Relaxed structures: GaAs0.375P0.625/In0.25Ga0.75As on GaAs(001)

Each layer is strained to the substrate's lattice, and an alloy is one quasirandom cell.

A superlattice of the two layers (As35Ga41In7P13), relaxed in r2SCAN:
96
Lattice="7.9917 0 0 0 7.9917 0 0 0 33.769" pbc="T T T"
Ga 7.907 0.005 0.656
Ga 4.08 4.005 0.728
Ga 7.906 3.992 0.666
Ga 4.079 7.985 0.687
As 1.98 4 2.003
As 1.986 7.989 1.988
P 6.012 4.002 2.086
P 6.005 7.986 2.068
Ga 1.991 1.996 3.39
Ga 6.002 1.995 3.366
Ga 1.949 5.997 3.411
Ga 6.04 5.997 3.399
As 4 1.997 4.771
As 7.988 1.996 4.778
As 3.996 5.995 4.763
P 7.99 5.996 4.757
Ga 0 4.05 6.12
Ga 0 7.937 6.119
Ga 3.995 3.999 6.168
Ga 3.995 7.988 6.168
P 6.009 4.011 7.445
P 6.011 7.976 7.44
P 1.982 4.011 7.457
P 1.98 7.976 7.452
Ga 1.943 1.994 8.744
Ga 6.047 1.994 8.721
Ga 1.992 5.997 8.787
Ga 6 5.997 8.763
As 4.006 1.986 10.077
P 7.979 1.994 10.091
P 4.008 6.003 10.071
P 7.98 5.994 10.089
Ga 4.04 4.049 11.398
Ga 7.952 3.998 11.395
Ga 4.038 7.935 11.445
Ga 7.951 7.987 11.402
P 5.989 4.009 12.727
As 2.009 4.01 12.76
As 1.985 7.971 12.801
P 6.008 7.972 12.766
Ga 5.98 2.012 14.027
Ga 6.03 5.971 14.082
Ga 2.02 2.013 14.155
Ga 1.959 5.971 14.211
As 7.95 2.087 15.443
As 4.047 1.998 15.529
P 7.944 5.902 15.464
As 4.044 5.992 15.534
Ga 4.059 0 16.947
Ga 4.048 3.996 16.946
Ga 7.931 4.033 16.898
In 7.931 7.958 16.914
As 1.981 4.004 18.223
As 2.086 7.99 18.315
As 6.002 3.996 18.437
As 5.912 0.008 18.528
In 1.997 2.026 19.88
Ga 5.986 2.02 19.917
In 2.01 5.971 19.892
Ga 5.978 5.978 19.887
As 4.075 2.011 21.423
As 7.905 2 21.419
As 4.1 5.982 21.405
As 7.886 5.993 21.385
Ga 4.042 4.008 22.805
Ga 7.939 4.012 22.81
Ga 4.044 7.98 22.805
Ga 7.942 7.976 22.809
As 2.008 4.081 24.13
As 1.999 7.904 24.15
As 5.992 0.003 24.283
As 5.977 3.995 24.265
Ga 2.021 5.978 25.649
In 2.022 2.008 25.672
Ga 5.978 2.012 25.677
Ga 5.982 5.982 25.668
As 7.989 5.911 27.032
As 7.89 2.086 27.129
As 4.013 5.995 27.113
As 4.105 1.992 27.21
Ga 4.044 4.016 28.569
Ga 7.936 4.022 28.567
Ga 4.057 7.967 28.581
In 7.942 7.968 28.592
As 1.994 3.998 29.877
As 2.104 0.001 29.981
As 5.987 4.022 30.075
As 5.899 7.976 30.176
In 2.022 2.03 31.549
Ga 5.965 2.025 31.526
In 2.015 5.965 31.547
Ga 5.971 5.975 31.558
As 7.882 2.003 33.019
As 7.89 5.99 33.036
As 4.103 2.022 33.086
As 4.094 5.972 33.081
